Relaxed surfaces of TiScSb (P4/nmm)

Miller indices refer to the conventional cell with roughly a = 4.1 Å, c = 7.3 Å. A slab's termination, or an adsorbate's site, needn't be the most stable one. Unless it was free, the lattice is the bulk crystal's, which may come from another functional.

A (111) slab (16 Sb, 16 Sc and 16 Ti atoms), relaxed in r2SCAN:
48
Lattice="8.6493 0 0 3.7764 10.8408 0 0 0 24.2092" pbc="T T F"
Sb 3.23 5.041 7.258
Sb 5.118 10.461 7.258
Sc 2.713 2.172 7.818
Sc 4.601 7.593 7.818
Ti 8.279 1.77 8.234
Ti 9.18 4.444 8.217
Ti 10.168 7.191 8.234
Ti 11.068 9.864 8.217
Sb 5.475 1.26 8.455
Sc 5.828 4.177 8.522
Sb 7.363 6.681 8.455
Sc 7.716 9.598 8.522
Sb 1.369 2.685 10.287
Sc 2.849 5.209 10.267
Sb 3.257 8.106 10.287
Sc 4.737 10.629 10.267
Ti 7.247 2.121 10.746
Ti 8.195 4.889 10.709
Ti 9.135 7.541 10.746
Ti 10.083 10.309 10.709
Sc 4.017 1.744 11.052
Sc 5.905 7.164 11.052
Sb 5.437 4.281 11.401
Sb 7.325 9.702 11.401
Sb 8.086 0.29 12.808
Sb 9.974 5.71 12.808
Sc 9.505 2.827 13.157
Sc 11.394 8.248 13.157
Ti 6.275 2.45 13.464
Ti 7.216 5.103 13.5
Ti 8.163 7.871 13.464
Ti 9.104 10.523 13.5
Sb 3.504 1.886 13.922
Sc 3.912 4.783 13.943
Sb 5.392 7.306 13.922
Sc 5.8 10.203 13.943
Sc 7.695 0.394 15.688
Sc 9.583 5.814 15.688
Sb 8.047 3.311 15.755
Sb 9.935 8.731 15.755
Ti 4.343 0.128 15.992
Ti 5.243 2.801 15.975
Ti 6.231 5.548 15.992
Ti 7.131 8.221 15.975
Sc 2.16 2.399 16.391
Sc 4.048 7.819 16.391
Sb 3.532 4.951 16.951
Sb 5.42 10.371 16.951

A (001) slab (8 Sb, 8 Sc and 8 Ti atoms), relaxed in r2SCAN:
24
Lattice="4.0875 0 0 0 8.0593 0 0 0 27.8589" pbc="T T F"
Sc 1.022 0.972 7.779
Sc 1.022 5.002 7.779
Sb 3.066 2.987 8.034
Sb 3.066 7.017 8.034
Ti 3.066 0.972 10.092
Ti 1.022 2.987 10.08
Ti 3.066 5.002 10.092
Ti 1.022 7.017 10.08
Sb 1.022 0.973 12.131
Sb 1.022 5.002 12.131
Sc 3.066 2.988 12.777
Sc 3.066 7.017 12.777
Sc 1.022 0.972 15.082
Sc 1.022 5.002 15.082
Sb 3.066 2.987 15.728
Sb 3.066 7.017 15.728
Ti 3.066 0.973 17.778
Ti 1.022 2.988 17.767
Ti 3.066 5.002 17.778
Ti 1.022 7.017 17.767
Sb 1.022 0.973 19.825
Sb 1.022 5.003 19.825
Sc 3.066 2.988 20.08
Sc 3.066 7.018 20.08

A (112) slab (20 Sb, 20 Sc and 20 Ti atoms), relaxed in r2SCAN:
60
Lattice="9.5665 0 0 -0.0786 11.4794 0 0 0 24.9774" pbc="T T F"
Sc 1.672 2.99 7.596
Sc 1.633 8.729 7.596
Sb 1.946 0.122 7.662
Sb 1.906 5.862 7.662
Sb 6.875 0.139 7.777
Sb 6.836 5.878 7.777
Ti 4.388 1.572 8.095
Ti 4.361 4.422 8.091
Ti 4.349 7.311 8.095
Ti 4.322 10.162 8.091
Sc 7.179 3.009 8.44
Sc 7.14 8.749 8.44
Sc 9.197 0.132 9.608
Sc 9.157 5.872 9.608
Sb 0.145 3.004 10.054
Sb 0.106 8.744 10.054
Ti 2.646 1.551 10.207
Ti 2.636 4.46 10.209
Ti 2.607 7.291 10.207
Ti 2.596 10.199 10.209
Sb 5.123 3.009 10.419
Sb 5.084 8.748 10.419
Sc 5.673 0.141 10.594
Sc 5.634 5.881 10.594
Sc 7.557 3.011 11.987
Sc 7.518 8.751 11.987
Sb 8.018 0.144 12.377
Sb 7.979 5.884 12.377
Ti 0.927 1.576 12.492
Ti 0.899 4.454 12.485
Ti 0.887 7.316 12.492
Ti 0.86 10.194 12.485
Sb 3.413 0.147 12.6
Sb 3.374 5.887 12.6
Sc 3.835 3.02 12.99
Sc 3.796 8.759 12.99
Sc 5.758 0.15 14.383
Sc 5.719 5.89 14.383
Sb 6.269 3.022 14.558
Sb 6.23 8.762 14.558
Ti 8.757 1.571 14.768
Ti 8.746 4.479 14.77
Ti 8.717 7.311 14.768
Ti 8.706 10.219 14.77
Sb 1.68 3.026 14.924
Sb 1.641 8.766 14.924
Sc 2.235 0.159 15.369
Sc 2.195 5.899 15.369
Sc 4.213 3.021 16.538
Sc 4.174 8.761 16.538
Ti 7.031 1.609 16.887
Ti 7.004 4.459 16.882
Ti 6.991 7.348 16.887
Ti 6.965 10.198 16.882
Sb 4.556 0.152 17.201
Sb 4.517 5.892 17.201
Sb 9.486 0.168 17.316
Sb 9.446 5.908 17.316
Sc 0.154 3.041 17.381
Sc 0.114 8.781 17.381

A (113) slab (24 Sb, 24 Sc and 24 Ti atoms), relaxed in r2SCAN:
72
Lattice="11.4797 0 0 2.9763 11.5232 0 0 0 26.4932" pbc="T T F"
Sc 2.756 0.406 7.717
Sc 8.496 0.406 7.717
Sb 5.629 0.629 7.762
Sb 11.369 0.629 7.762
Ti 1.373 2.932 8.656
Ti 7.113 2.932 8.656
Ti 4.224 2.955 8.664
Ti 9.963 2.955 8.664
Sb 5.678 5.438 8.868
Sb 11.418 5.438 8.868
Sc 2.845 9.725 9.479
Sc 8.585 9.725 9.479
Sc 2.812 5.599 9.581
Sc 8.552 5.599 9.581
Sb 5.716 9.892 9.794
Sb 11.456 9.892 9.794
Ti 1.3 0.795 10.417
Ti 4.205 0.801 10.403
Ti 7.04 0.795 10.417
Ti 9.945 0.801 10.403
Sb 2.775 3.182 11.098
Sb 8.514 3.182 11.098
Sc 5.681 7.284 11.192
Sc 11.421 7.284 11.192
Sc 5.649 3.669 11.367
Sc 11.389 3.669 11.367
Sb 2.815 7.753 11.667
Sb 8.555 7.753 11.667
Ti 4.26 10.165 12.3
Ti 7.147 10.162 12.313
Ti 10 10.165 12.3
Ti 12.887 10.162 12.313
Sb 5.611 1.065 12.887
Sb 11.351 1.065 12.887
Sc 2.786 5.243 13.124
Sc 8.526 5.243 13.124
Sc 2.742 1.402 13.369
Sc 8.481 1.402 13.369
Sb 5.656 5.58 13.606
Sb 11.396 5.58 13.606
Ti 4.244 8.004 14.193
Ti 7.097 8.006 14.181
Ti 9.984 8.004 14.193
Ti 12.836 8.006 14.181
Sb 5.688 10.416 14.826
Sb 11.428 10.416 14.826
Sc 5.618 2.976 15.126
Sc 11.358 2.976 15.126
Sc 2.822 10.885 15.301
Sc 8.562 10.885 15.301
Sb 2.753 3.463 15.396
Sb 8.493 3.463 15.396
Ti 4.227 5.85 16.076
Ti 7.062 5.844 16.091
Ti 9.967 5.85 16.076
Ti 12.802 5.844 16.091
Sb 2.788 8.277 16.699
Sb 8.528 8.277 16.699
Sc 2.715 1.046 16.913
Sc 8.455 1.046 16.913
Sc 5.659 8.444 17.015
Sc 11.399 8.444 17.015
Sb 5.589 1.207 17.626
Sb 11.329 1.207 17.626
Ti 1.304 3.69 17.829
Ti 4.154 3.713 17.837
Ti 7.044 3.69 17.829
Ti 9.894 3.713 17.837
Sb 5.638 6.017 18.731
Sb 11.378 6.017 18.731
Sc 2.771 6.24 18.776
Sc 8.511 6.24 18.776

A (213) slab (16 Sb, 16 Sc and 16 Ti atoms, net moment 9 μB), relaxed in r2SCAN:
48
Lattice="9.0366 0 0 -1.7657 9.4022 0 0 0 26.8909" pbc="T T F"
Sb 1.236 2.186 7.397
Sc 7.613 1.394 8.021
Ti -0.351 4.391 8.173
Sb 4.838 1.167 8.801
Sc 6.802 6.85 8.831
Ti 5.894 3.828 8.855
Sb 3.989 5.988 8.868
Sc 2.09 0.062 9.208
Ti 2.969 3.336 9.323
Sc 1.307 5.985 10.121
Ti 0.316 2.727 10.173
Sb 8.458 0.002 10.429
Sc 3.96 8.362 10.654
Sb 7.65 4.932 10.757
Ti 6.664 2.205 10.924
Ti 3.927 1.757 11.484
Sc 4.845 4.942 11.586
Sb 1.264 8.43 11.805
Sb 2.139 3.906 12.026
Sc 7.606 7.367 12.314
Ti 1.241 1.173 12.376
Ti 7.571 0.61 13.141
Sc -0.543 3.795 13.253
Sb 4.875 7.332 13.346
Sb 5.74 2.819 13.544
Sc 2.122 6.356 13.638
Ti 4.81 0.139 13.75
Ti 0.338 8.978 14.515
Sc 3.009 2.784 14.577
Sb -0.56 6.244 14.865
Sb 0.315 1.721 15.086
Sc 5.771 5.209 15.305
Ti 6.689 8.393 15.406
Ti 3.952 7.945 15.967
Sb 2.965 5.218 16.134
Sc 6.655 1.789 16.237
Sb 3.923 0.747 16.462
Ti 1.263 7.423 16.718
Sc 0.272 4.166 16.77
Ti 7.646 6.814 17.568
Sc 1.255 0.686 17.683
Sb 6.626 4.163 18.023
Ti 4.722 6.323 18.036
Sc 3.814 3.301 18.06
Sb 5.778 8.984 18.09
Ti 1.93 5.76 18.718
Sc 3.002 8.756 18.87
Sb 0.343 7.965 19.494

A (103) slab (12 Sb, 12 Sc and 12 Ti atoms), relaxed in r2SCAN:
36
Lattice="4.0875 0 0 0 14.321 0 0 0 28.0042" pbc="T T F"
Sb 3.066 3.008 7.331
Sc 1.022 4.879 8.142
Ti 3.066 0.434 8.338
Ti 1.022 2.023 9.157
Sc 3.066 11.316 9.438
Sb 3.066 6.447 9.545
Sb 1.022 13.342 9.616
Sc 1.022 8.516 10.168
Ti 3.066 3.607 10.264
Sc 3.066 0.404 11.341
Ti 1.022 5.278 11.278
Sb 3.066 9.762 11.834
Sb 1.022 2.473 11.973
Sc 1.022 11.838 12.221
Ti 3.066 6.969 12.385
Ti 1.022 8.652 13.433
Sc 3.066 3.87 13.561
Sb 3.066 13.179 13.888
Sb 1.022 5.894 14.116
Sc 1.022 0.881 14.443
Ti 3.066 10.421 14.571
Ti 1.022 12.103 15.619
Sc 3.066 7.234 15.783
Sb 3.066 2.278 16.031
Sb 1.022 9.31 16.171
Sc 1.022 4.347 16.663
Ti 3.066 13.794 16.726
Ti 1.022 1.144 17.74
Sc 3.066 10.556 17.836
Sb 3.066 5.73 18.388
Sb 1.022 12.625 18.459
Sc 1.022 7.756 18.566
Ti 3.066 2.728 18.848
Ti 1.022 4.317 19.666
Sc 3.066 14.193 19.862
Sb 1.022 1.743 20.674

A (215) slab (20 Sb, 20 Sc and 20 Ti atoms), relaxed in r2SCAN:
60
Lattice="9.0366 0 0 0.0832 11.901 0 0 0 26.7871" pbc="T T F"
Sb 4.925 10.977 7.322
Sc 2.239 10.063 7.78
Ti 5.659 1.674 8.032
Sb 8.528 9.591 8.528
Ti 3.094 1.019 8.582
Sb 3.886 3.834 8.576
Sc 5.817 8.548 8.828
Sc 6.624 4.775 8.899
Ti 0.471 0.252 9.131
Ti 6.664 11.504 9.603
Sb 3.076 8.136 9.765
Sb 7.683 2.305 9.858
Sc 1.32 3.415 9.915
Sc 0.306 7.08 9.886
Ti 4.015 10.877 10.18
Ti 1.296 10.153 10.814
Sc 4.923 2.134 10.945
Sc 3.987 5.592 10.971
Sb 6.675 6.769 10.999
Sb 2.188 0.985 11.262
Ti 7.622 9.459 11.335
Ti 4.894 8.777 11.945
Sb 1.271 5.394 12.095
Sc 8.453 0.68 12.199
Sc 7.595 4.241 12.171
Sb 5.822 11.489 12.335
Ti 2.18 8.066 12.528
Ti 8.522 7.388 13.086
Sb 4.883 3.982 13.269
Sc 2.139 2.945 13.382
Sc 3.116 11.121 13.405
Sb 0.373 10.083 13.518
Ti 5.77 6.677 13.7
Ti 3.076 6 14.259
Sb 8.47 2.577 14.452
Sc 5.756 1.485 14.588
Sc 6.698 9.825 14.616
Sb 3.984 8.672 14.691
Ti 0.362 5.289 14.842
Sb 2.984 1.179 15.526
Ti 6.67 4.607 15.452
Sc 0.249 0.03 15.843
Sb 7.617 7.296 15.787
Sc 1.269 8.474 15.816
Ti 3.959 3.913 15.972
Ti 1.24 3.188 16.608
Sc 4.95 6.986 16.901
Sc 3.935 10.65 16.872
Sb 6.61 11.761 16.93
Sb 2.18 5.93 17.022
Ti 7.628 2.562 17.184
Ti 4.702 1.913 17.656
Sc 7.669 9.291 17.887
Sc 8.475 5.518 17.959
Ti 2.079 1.146 18.206
Sb 1.37 10.233 18.211
Sb 5.764 4.476 18.259
Ti 8.551 0.492 18.755
Sc 3.016 4.004 19.008
Sb 0.331 3.089 19.465

A (101) slab (8 Sb, 8 Sc and 8 Ti atoms, net moment 0.9 μB), relaxed in r2SCAN with the first 10 atoms held:
24
Lattice="4.0875 0 0 0 8.6493 0 0 0 28.5858" pbc="T T F"
Sc 3.066 0.956 11.724
Ti 3.066 4.242 12.278
Sb 3.066 6.988 13.09
Sb 1.022 2.453 13.204
Ti 1.022 5.199 14.016
Sc 1.022 8.485 14.57
Sc 3.066 2.844 15.284
Ti 3.066 6.13 15.838
Sb 3.066 0.227 16.649
Sb 1.022 4.341 16.764
Sc 1.022 4.85 7.638
Sc 3.066 7.661 8.251
Ti 3.066 2.508 8.773
Sb 1.022 0.641 9.514
Sb 3.066 5.166 9.635
Ti 1.022 3.363 10.479
Sc 1.022 6.704 10.998
Ti 1.022 7.086 17.578
Sc 1.022 1.68 18.161
Sc 3.066 4.741 18.898
Ti 3.066 7.962 19.314
Sb 3.066 2.13 20.308
Sb 1.022 6.231 20.4
Ti 1.022 0.318 20.803

A (102) slab (16 Sb, 16 Sc and 16 Ti atoms), relaxed in r2SCAN:
48
Lattice="8.0593 0 0 4.0064 11.19 0 0 0 24.8438" pbc="T T F"
Sb 3.022 1.462 7.386
Sb 7.051 1.462 7.386
Ti 2.992 4.194 7.768
Ti 7.022 4.194 7.768
Sc 3.002 7.787 8.247
Sc 7.032 7.787 8.247
Sc 4.994 10.796 8.419
Sc 9.023 10.796 8.419
Sb 5.007 5.823 8.853
Sb 9.037 5.823 8.853
Ti 1.035 2.822 8.994
Ti 5.065 2.822 8.994
Ti 2.984 1.481 10.331
Ti 7.014 1.481 10.331
Sb 7.014 9.802 10.287
Sb 11.044 9.802 10.287
Sc 2.993 4.798 10.774
Sc 7.022 4.798 10.774
Sc 4.995 7.825 11.108
Sc 9.025 7.825 11.108
Ti 0.998 0.02 11.722
Ti 5.028 0.02 11.722
Sb 5.009 2.901 11.853
Sb 9.039 2.901 11.853
Sb 2.98 6.779 12.991
Sb 7.01 6.779 12.991
Ti 6.991 9.66 13.122
Ti 11.021 9.66 13.122
Sc 2.994 1.856 13.736
Sc 7.024 1.856 13.736
Sc 4.997 4.883 14.07
Sc 9.026 4.883 14.07
Ti 5.005 8.2 14.513
Ti 9.035 8.2 14.513
Sb 4.982 11.069 14.557
Sb 9.011 11.069 14.557
Ti 2.925 6.858 15.849
Ti 6.955 6.858 15.849
Sb 2.982 3.858 15.991
Sb 7.012 3.858 15.991
Sc 7.002 10.074 16.425
Sc 11.032 10.074 16.425
Sc 0.958 1.894 16.596
Sc 4.988 1.894 16.596
Ti 4.997 5.486 17.076
Ti 9.027 5.486 17.076
Sb 4.968 8.218 17.458
Sb 8.998 8.218 17.458
